Relaxed surfaces of Co4GaGe3 (R3)

Miller indices refer to the conventional cell with roughly a = 6.4 Å, c = 8.0 Å. A slab's termination, or an adsorbate's site, needn't be the most stable one. Unless it was free, the lattice is the bulk crystal's, which may come from another functional.

A (11-20) slab (16 Co, 4 Ga and 12 Ge atoms, net moment 3.7 μB), relaxed in PBEsol with the first 12 atoms held:
32
Lattice="4.5694 0 0 0.0848 6.4914 0 0 0 26.435" pbc="T T F"
Ga 3.221 1.305 10.82
Co 0.054 3.262 10.82
Co 1.014 0.697 11.557
Co 3.372 5.559 11.697
Co 2.291 3.058 12.421
Ge 0.979 4.998 12.456
Ge 0.101 2.351 12.993
Ge 2.405 0.699 13.442
Co 0.012 0.017 14.036
Ga 3.263 4.551 14.036
Co 1.057 3.943 14.773
Co 3.33 2.313 14.913
Ge 2.34 0.488 7.037
Ga 3.366 4.433 7.519
Co 0.099 6.477 7.709
Co 1.096 4.068 8.374
Co 3.242 2.247 8.485
Ge 0.903 1.819 8.99
Co 2.317 6.292 9.29
Ge 0.134 5.615 9.818
Ge 2.453 3.913 10.213
Co 2.365 6.312 15.635
Ge 0.939 1.731 15.695
Ge 0.163 5.621 16.23
Ge 2.446 3.942 16.623
Co 0.048 3.265 17.179
Ga 3.197 1.253 17.471
Co 0.964 0.776 17.98
Co 3.413 5.452 18.111
Co 2.296 3.123 18.758
Ge 1.091 5.131 18.918
Ge 0.043 2.542 19.411

A (01-12) slab (16 Co, 4 Ga and 12 Ge atoms, net moment 4.2 μB), relaxed in PBEsol with the first 13 atoms held:
32
Lattice="4.5694 0 0 0 6.432 0 0 0 26.5565" pbc="T T F"
Ge 4.383 5.389 10.855
Co 2.193 4.817 11.562
Co 4.43 3.216 11.766
Co 3.428 0.738 12.447
Ge 2.037 2.622 12.449
Ga 1.222 0 13.055
Ge 3.505 4.852 13.501
Ge 4.341 2.173 14.101
Co 1.113 4.093 14.063
Co 2.151 1.601 14.807
Co 4.388 0 15.012
Co 3.385 3.954 15.692
Ge 1.995 5.838 15.695
Ge 3.515 4.6 7.025
Ge 4.528 2.074 7.566
Co 1.194 4.072 7.679
Co 2.277 1.692 8.338
Co 4.424 6.357 8.502
Ge 2.075 5.878 8.99
Co 3.457 3.934 9.298
Ga 1.255 3.214 9.845
Ge 3.573 1.604 10.24
Co 1.186 0.849 10.806
Ga 1.186 3.248 16.316
Ge 3.452 1.639 16.714
Co 1.052 0.877 17.221
Ge 4.271 5.342 17.574
Co 2.049 4.901 18.061
Co 4.41 3.111 18.238
Co 3.323 0.752 18.809
Ge 2.088 2.749 18.991
Ga 1.063 0.278 19.55

A (10-11) slab (12 Co, 3 Ga and 9 Ge atoms, net moment 2.7 μB), relaxed in PBEsol with the first 8 atoms held:
24
Lattice="4.5694 0 0 -0.0424 4.5692 0 0 0 26.4812" pbc="T T F"
Co 3.47 3.362 11.579
Ge 4.426 0.978 11.723
Ga 1.264 3.275 12.531
Co 2.236 1.078 12.627
Co 4.473 0.096 13.909
Ge 3.548 2.48 13.968
Ge 2.08 0.163 14.811
Co 1.155 2.344 14.902
Ge 4.356 1.077 7.148
Co 3.57 3.377 7.269
Ga 1.312 3.307 7.752
Co 2.161 1.059 8.102
Co 4.513 0.097 9.362
Ge 3.581 2.437 9.41
Ge 2.11 0.109 10.236
Co 1.187 2.314 10.321
Co 3.415 3.393 16.158
Ge 4.372 1.035 16.314
Ga 1.206 3.32 17.084
Co 2.185 1.085 17.157
Co 4.32 0.096 18.455
Ge 3.49 2.429 18.734
Co 1.173 2.328 19.247
Ge 1.941 0.069 19.363

A (2-1-13) slab (20 Co, 5 Ga and 15 Ge atoms, net moment 6.9 μB), relaxed in PBEsol with the first 10 atoms held:
40
Lattice="4.5694 0 0 0.0424 10.1794 0 0 0 22.8522" pbc="T T F"
Ge 2.532 0.842 9.69
Ge 0.228 1.794 11.112
Co 1.184 6.711 11.137
Co 0.182 4.145 11.283
Ge 1.107 9.243 11.398
Ga 3.39 7.604 11.479
Co 2.418 2.562 11.599
Ge 2.574 4.925 11.74
Co 3.499 10.142 11.688
Ge 0.271 5.878 13.163
Ge 0.091 3.833 6.958
Ge 1.137 1.11 7.237
Ga 3.428 9.586 7.229
Ge 2.428 6.881 7.343
Co 1.175 8.858 7.257
Co 0.096 6.145 7.371
Co 2.345 4.526 7.549
Co 3.457 1.929 7.675
Co 1.146 2.625 9.09
Ge 0.186 7.884 9.08
Co 0.15 0.08 9.238
Ge 1.033 5.171 9.343
Ga 3.358 3.531 9.432
Co 3.36 6.082 9.606
Co 2.409 8.676 9.574
Co 1.122 0.599 13.212
Co 0.209 8.215 13.315
Ge 1.118 3.13 13.439
Ga 3.371 1.495 13.525
Co 2.48 6.612 13.643
Co 3.503 4.046 13.744
Ge 2.568 8.996 13.795
Co 1.261 4.731 15.126
Co 0.171 2.188 15.321
Co 2.415 0.531 15.517
Ge 0.219 10.009 15.474
Ge 1.213 7.215 15.643
Co 3.534 8.009 15.635
Ga 3.541 5.519 15.652
Ge 2.493 2.859 15.893

A (3-2-15) slab (36 Co, 9 Ga and 27 Ge atoms, net moment 10.6 μB), relaxed in PBEsol with the first 28 atoms held:
72
Lattice="4.5694 0 0 0.0424 16.4044 0 0 0 25.3486" pbc="T T F"
Ge 2.574 9.594 10.628
Ga 3.39 12.284 10.703
Ge 1.107 13.921 10.828
Ge 0.228 0.261 10.885
Co 3.499 14.777 11.228
Co 0.182 2.572 11.349
Co 2.418 0.962 11.465
Co 1.184 5.136 11.525
Ge 2.574 3.289 11.9
Ga 3.39 5.979 11.976
Ge 1.107 7.616 12.1
Ge 0.271 10.361 12.158
Co 3.499 8.472 12.5
Co 0.224 12.672 12.621
Co 2.461 11.061 12.737
Co 1.226 15.235 12.798
Ge 2.617 13.389 13.173
Ga 3.433 16.079 13.248
Ge 1.107 1.311 13.373
Ge 0.271 4.056 13.43
Co 3.499 2.167 13.773
Co 0.224 6.367 13.894
Co 2.461 4.756 14.01
Co 1.226 8.931 14.07
Ge 2.617 7.084 14.446
Ga 3.433 9.774 14.521
Ge 1.149 11.411 14.646
Ge 0.313 14.156 14.703
Ge 1.095 0.231 6.987
Ge 0.091 2.819 7.042
Co 3.413 0.887 7.526
Co 2.348 3.432 7.706
Co 0.101 5.06 7.723
Ge 2.432 5.792 7.778
Co 1.171 7.759 7.943
Ga 3.424 8.49 8.009
Ge 1.179 10.177 8.224
Ge 0.126 12.931 8.278
Co 3.505 10.939 8.756
Co 0.231 15.233 8.776
Co 2.372 13.474 8.952
Co 1.156 1.375 9.065
Ge 2.581 15.802 9.185
Ga 3.355 2.188 9.463
Ge 1.031 3.84 9.56
Ge 0.187 6.563 9.633
Co 3.36 4.71 9.931
Co 0.191 8.895 10.084
Co 2.41 7.28 10.219
Co 1.182 11.426 10.258
Co 0.207 0.052 15.148
Co 3.538 12.279 15.051
Co 2.52 14.823 15.271
Co 1.157 2.603 15.362
Ge 2.566 0.763 15.713
Ga 3.403 3.454 15.781
Ge 1.146 5.103 15.884
Co 3.546 5.944 16.24
Ge 0.333 7.955 16.172
Co 0.207 10.273 16.407
Co 1.314 12.768 16.521
Co 2.557 8.504 16.572
Ge 2.539 10.811 17.069
Ga 3.589 13.481 17.134
Ge 1.248 15.171 17.331
Co 3.566 15.954 17.422
Ge 0.207 1.551 17.512
Co 2.445 2.23 17.633
Co 0.197 3.911 17.642
Co 1.26 6.409 17.754
Ge 2.51 4.484 18.288
Ga 3.52 7.037 18.388

A (32-51) slab (36 Co, 9 Ga and 27 Ge atoms, net moment 10.6 μB), relaxed in PBEsol with the first 28 atoms held:
72
Lattice="4.5694 0 0 0.212 16.5442 0 0 0 25.2574" pbc="T T F"
Ge 0.228 11.435 10.676
Ge 1.107 14.135 10.664
Ge 2.532 9.728 10.796
Ga 3.305 7.023 10.865
Co 0.139 8.943 11.245
Co 3.372 4.657 11.29
Co 2.291 2.063 11.514
Co 1.099 6.283 11.47
Ge 0.101 1.258 11.938
Ge 0.979 3.959 11.926
Ga 3.39 13.391 12.127
Ge 2.617 16.095 12.057
Co 0.224 15.31 12.507
Co 3.457 11.025 12.552
Co 1.184 12.65 12.732
Co 2.376 8.431 12.776
Ge 0.186 7.626 13.2
Ge 1.064 10.327 13.188
Ge 2.49 5.919 13.319
Ga 3.263 3.214 13.389
Co 3.33 0.848 13.814
Co 0.097 5.134 13.769
Co 1.057 2.474 13.994
Co 2.461 14.798 14.038
Ge 0.937 0.15 14.45
Ge 0.271 13.994 14.462
Ge 2.574 12.286 14.581
Ga 3.348 9.582 14.65
Ga 3.367 4.418 6.995
Ge 2.435 7.006 7.004
Co 0.112 6.372 7.569
Co 3.384 2.151 7.714
Ge 1.051 1.43 7.849
Co 1.09 3.794 7.762
Co 2.441 15.916 7.938
Ge 4.761 15.246 8.053
Ga 3.463 10.761 8.22
Ge 2.474 13.442 8.21
Co 3.333 8.424 8.763
Co 4.733 12.793 8.788
Co 1.199 10.216 8.993
Co 2.325 5.849 9.065
Ge 0.995 7.892 9.192
Ge 0.141 5.082 9.45
Ge 2.469 3.345 9.547
Ga 3.265 0.648 9.613
Co 0.122 2.541 9.96
Co 3.469 14.807 10.055
Co 1.244 16.453 10.225
Co 2.421 12.247 10.264
Co 0.182 11.488 15.022
Co 3.415 7.226 15.063
Co 1.135 8.879 15.216
Co 2.407 4.653 15.319
Ge 0.157 3.82 15.709
Ge 1.057 6.537 15.717
Ge 2.44 2.11 15.814
Ga 3.409 15.851 16.084
Co 0.045 1.342 16.23
Co 3.536 13.479 16.302
Co 2.392 10.982 16.52
Co 1.175 15.275 16.507
Ge 4.695 10.256 17.034
Ge 1.22 12.993 17.023
Ge 2.443 8.499 17.224
Co 0.113 7.839 17.357
Co 3.39 3.355 17.536
Co 1.134 4.97 17.533
Ga 3.394 5.777 17.496
Co 2.313 0.862 17.734
Ge 0.056 0.146 18.256
Ge 1.071 2.773 18.266

A (02-21) slab (16 Co, 4 Ga and 12 Ge atoms, net moment 2.9 μB), relaxed in PBEsol with the first 12 atoms held:
32
Lattice="6.432 0 0 -3.216 5.6394 0 0 0 23.6529" pbc="T T F"
Co 1.601 5.536 9.928
Ge 2.622 0.535 10.564
Ga 0 1.551 10.59
Ge 2.173 3.339 10.611
Co 4.093 2.22 11.352
Co 0 3.825 11.383
Co -2.478 5.036 11.363
Ge 1.636 5.58 12.27
Co 1.601 1.799 12.558
Ge -0.594 2.438 13.194
Ga 3.216 3.454 13.22
Ge -1.043 5.241 13.241
Ge 1.644 1.785 6.846
Co -1.635 3.628 7.511
Ge 2.666 4.233 7.929
Ga -0.046 5.26 7.904
Ge 5.406 1.503 7.973
Co 0.859 0.365 8.675
Co 3.182 1.856 8.728
Co 0.784 3.126 8.702
Ge -1.576 3.672 9.704
Co 6.398 0.039 14.04
Co 4.011 1.29 14.029
Co 0.863 4.189 14.03
Ge 1.654 1.84 14.752
Co -1.586 3.736 15.143
Ge 2.719 4.357 16.046
Ge 5.345 1.612 16.098
Ga -0.015 5.319 16.124
Co 0.926 0.53 16.408
Co 3.101 2.025 16.421
Co 0.782 3.104 16.372

A (21-31) slab (24 Co, 6 Ga and 18 Ge atoms, net moment 8.6 μB), relaxed in PBEsol with the first 16 atoms held:
48
Lattice="4.5694 0 0 0.1272 10.2545 0 0 0 24.8751" pbc="T T F"
Co 2.291 1.393 11.116
Ga 3.305 6.395 11.082
Co 3.372 3.995 11.212
Ge 2.532 9.088 11.346
Ge 0.101 0.542 11.437
Co 1.099 5.586 11.591
Co 0.139 8.253 11.695
Ge 0.979 3.224 11.758
Ga 3.263 2.304 13.118
Co 2.376 7.557 13.152
Co 3.457 10.159 13.248
Ge 2.49 4.997 13.382
Ge 0.186 6.706 13.473
Co 1.057 1.495 13.627
Co 0.097 4.163 13.731
Ge 1.064 9.387 13.793
Ga 3.358 4.316 6.901
Ge 2.383 6.946 7.189
Ge 4.658 8.765 7.243
Co 2.341 9.439 7.231
Co 3.372 1.975 7.346
Ge 1.038 1.237 7.403
Co 1.084 3.594 7.598
Co 4.643 6.236 7.693
Ga 3.264 0.24 9.047
Co 2.318 5.497 9.091
Co 3.368 8.073 9.189
Ge 2.46 2.917 9.317
Ge 0.122 4.649 9.41
Co 0.118 2.07 9.635
Co 1.162 9.689 9.571
Ge 1.006 7.35 9.669
Co 2.401 3.481 15.207
Ga 3.346 8.444 15.192
Co 3.415 6.066 15.27
Ge 2.425 0.9 15.414
Ge 0.148 2.612 15.499
Co 1.13 7.688 15.63
Co 0.04 0.059 15.76
Ge 1.056 5.302 15.839
Co 2.397 9.61 17.179
Co 3.384 1.918 17.26
Co 1.123 3.525 17.454
Ga 3.384 4.328 17.511
Co 0.104 6.385 17.624
Ge 2.432 7.055 17.586
Ge 0.129 8.827 17.609
Ge 1.072 1.253 17.916

A (3-1-24) slab (32 Co, 8 Ga and 24 Ge atoms, net moment 10.2 μB), relaxed in PBEsol with the first 24 atoms held:
64
Lattice="4.5694 0 0 0.0848 14.4091 0 0 0 25.312" pbc="T T F"
Co 0.182 5.856 10.519
Ge 0.228 3.506 10.684
Ge 2.574 6.694 10.861
Co 2.418 4.334 11.058
Ge 1.064 0.844 11.357
Co 3.457 1.775 11.516
Co 1.226 12.709 11.459
Ga 3.433 13.642 11.67
Co 0.224 10.19 11.968
Ge 0.271 7.839 12.133
Ge 2.617 11.027 12.31
Co 2.461 8.668 12.507
Ge 1.107 5.177 12.805
Co 1.184 2.633 12.908
Co 3.499 6.108 12.964
Ga 3.39 3.566 13.119
Co 0.182 0.114 13.417
Ge 0.313 12.172 13.582
Ge 2.574 0.952 13.759
Co 2.503 13.001 13.955
Ge 1.149 9.511 14.254
Co 1.226 6.967 14.356
Co 3.542 10.442 14.413
Ga 3.433 7.899 14.567
Ge 1.174 2.293 7.046
Ga 3.388 0.498 7.209
Co 1.21 14.277 7.339
Co 3.483 2.973 7.388
Ge 0.138 9.265 7.739
Ge 2.459 12.324 7.676
Co 0.132 11.617 7.808
Co 2.387 10.033 8.22
Ge 1.172 6.608 8.4
Ga 3.425 5.041 8.524
Co 1.17 4.093 8.617
Co 3.49 7.496 8.712
Co 0.172 1.492 9.134
Ge 0.238 13.547 9.278
Ge 2.535 2.348 9.428
Co 2.377 0.004 9.641
Ge 1.074 10.922 9.903
Co 1.187 8.373 10.026
Co 3.398 11.855 10.044
Ga 3.398 9.319 10.231
Co 0.224 4.459 14.848
Ge 0.288 2.139 15.059
Ge 2.588 5.28 15.211
Co 2.494 2.913 15.404
Ge 1.2 13.849 15.689
Co 1.233 11.297 15.759
Co 3.503 0.402 15.864
Ga 3.462 12.239 15.978
Co 0.251 8.857 16.321
Ge 0.27 6.517 16.708
Co 2.513 7.202 16.689
Ge 2.586 9.543 16.824
Co 1.249 1.271 17.138
Co 3.557 4.585 17.181
Ge 1.238 3.8 17.316
Ga 3.533 2.12 17.557
Co 0.224 13.211 17.677
Ge 0.209 10.858 17.927
Co 2.473 11.615 18.04
Ge 2.558 13.953 18.162

A (12-35) slab (36 Co, 9 Ga and 27 Ge atoms, net moment 8.1 μB), relaxed in PBEsol with the first 30 atoms held:
72
Lattice="4.5694 0 0 -0.0424 16.4044 0 0 0 26.3111" pbc="T T F"
Ge 4.341 10.827 10.828
Co 4.388 15.182 10.879
Ge 3.505 7.03 10.983
Ga 1.222 2.185 11.506
Co 2.151 10.406 11.634
Co 1.113 6.396 11.684
Ge 1.995 14.735 11.665
Co 3.385 12.887 12.036
Ge 4.341 4.522 12.1
Co 4.388 8.877 12.151
Ge 3.505 0.725 12.256
Ga 1.179 12.284 12.778
Co 2.151 4.101 12.906
Ge 1.995 8.43 12.938
Co 1.113 0.091 12.956
Co 3.385 6.582 13.308
Co 4.388 2.572 13.424
Ge 4.299 14.622 13.373
Ge 3.463 10.824 13.528
Ga 1.179 5.979 14.051
Ge 1.995 2.125 14.211
Co 1.07 10.191 14.229
Co 2.109 14.201 14.179
Co 3.385 0.277 14.581
Ge 4.299 8.317 14.646
Co 4.345 12.672 14.697
Ge 3.463 4.519 14.801
Ga 1.137 16.079 15.324
Co 2.109 7.896 15.452
Ge 1.953 12.225 15.483
Ge 3.484 9.294 7.232
Ge 4.385 13.323 7.23
Co 2.097 12.945 7.911
Co 1.167 8.893 7.971
Ge 4.479 6.934 8.253
Co 4.406 11.269 8.378
Co 3.51 15.176 8.443
Ge 3.433 3.16 8.453
Ga 1.264 14.972 8.829
Ge 2.038 10.899 8.967
Co 2.231 6.715 9.09
Co 1.117 2.669 9.236
Ge 4.353 0.754 9.386
Co 4.373 5.046 9.614
Co 3.422 9.078 9.591
Ge 3.501 13.253 9.748
Ge 2.018 4.665 10.217
Ga 1.206 8.495 10.269
Co 2.207 0.316 10.358
Co 1.126 12.688 10.429
Co 3.408 2.797 10.826
Co 1.049 3.866 15.458
Co 3.355 10.384 15.829
Co 4.373 6.358 15.975
Ge 3.412 14.617 16.04
Ge 4.277 1.981 16.114
Ga 1.133 9.855 16.549
Co 2.064 1.626 16.699
Co 1.029 13.987 16.69
Ge 1.929 5.879 16.929
Co 3.319 4.003 17.013
Co 4.379 16.348 17.247
Ge 4.257 12.142 17.365
Ge 3.445 8.136 17.468
Ga 1.057 3.515 17.89
Co 1.121 7.872 17.857
Co 2.05 11.817 17.932
Ge 2.057 16.145 18.063
Co 3.305 14.169 18.276
Co 4.23 10.098 18.409
Ge 1.94 9.762 19.066
Ga 1.04 13.843 19.091

A (3-1-24) slab (32 Co, 8 Ga and 24 Ge atoms, net moment 9.7 μB), relaxed in PBEsol with the first 24 atoms held:
64
Lattice="4.5694 0 0 0.0848 14.4091 0 0 0 25.3124" pbc="T T F"
Ge 0.979 3.662 10.745
Co 1.057 1.118 10.847
Co 3.372 4.593 10.904
Ga 3.263 2.05 11.058
Co 0.139 13.008 11.357
Ge 0.186 10.657 11.522
Ge 2.532 13.845 11.699
Co 2.376 11.486 11.895
Ge 1.022 7.995 12.194
Co 1.099 5.451 12.296
Co 3.414 8.926 12.353
Ga 3.305 6.384 12.507
Co 0.097 2.932 12.805
Ge 0.144 0.581 12.971
Ge 2.49 3.77 13.147
Co 2.334 1.41 13.344
Ge 1.064 12.328 13.643
Co 1.142 9.784 13.745
Co 3.457 13.259 13.802
Ga 3.348 10.717 13.956
Co 0.139 7.265 14.254
Ge 0.186 4.915 14.42
Ge 2.532 8.103 14.596
Co 2.376 5.743 14.793
Ge 4.608 12.038 7.125
Co 4.609 14.372 7.279
Ge 2.26 0.749 7.35
Co 2.276 12.806 7.623
Ge 1.091 9.402 7.775
Ga 3.37 7.716 7.998
Co 1.118 6.994 8.144
Co 3.403 10.275 8.099
Ge 0.05 2.044 8.474
Ge 2.408 5.074 8.538
Co 0.083 4.372 8.639
Co 2.292 2.741 8.979
Ge 1.004 13.73 9.321
Co 1.107 11.159 9.404
Co 3.276 0.265 9.503
Ga 3.317 12.115 9.617
Co 0.119 8.676 9.909
Ge 0.125 6.322 10.096
Ge 2.502 9.479 10.224
Co 2.344 7.154 10.469
Ge 1.032 2.24 15.082
Co 3.415 3.192 15.246
Co 1.11 14.122 15.208
Ga 3.282 0.64 15.4
Co 0.168 11.596 15.682
Ge 0.229 9.25 15.846
Ge 2.529 12.463 16.02
Co 2.461 10.1 16.181
Co 1.173 4.066 16.542
Co 3.478 7.446 16.669
Ge 1.143 6.47 16.787
Ga 3.452 4.919 16.926
Co 0.083 1.585 17.08
Co 2.401 14.376 17.511
Ge 2.407 2.32 17.551
Ge 0.161 13.689 17.574
Co 1.253 8.527 17.805
Co 3.459 11.747 17.981
Ge 1.147 10.996 18.082
Ga 3.533 9.246 18.271
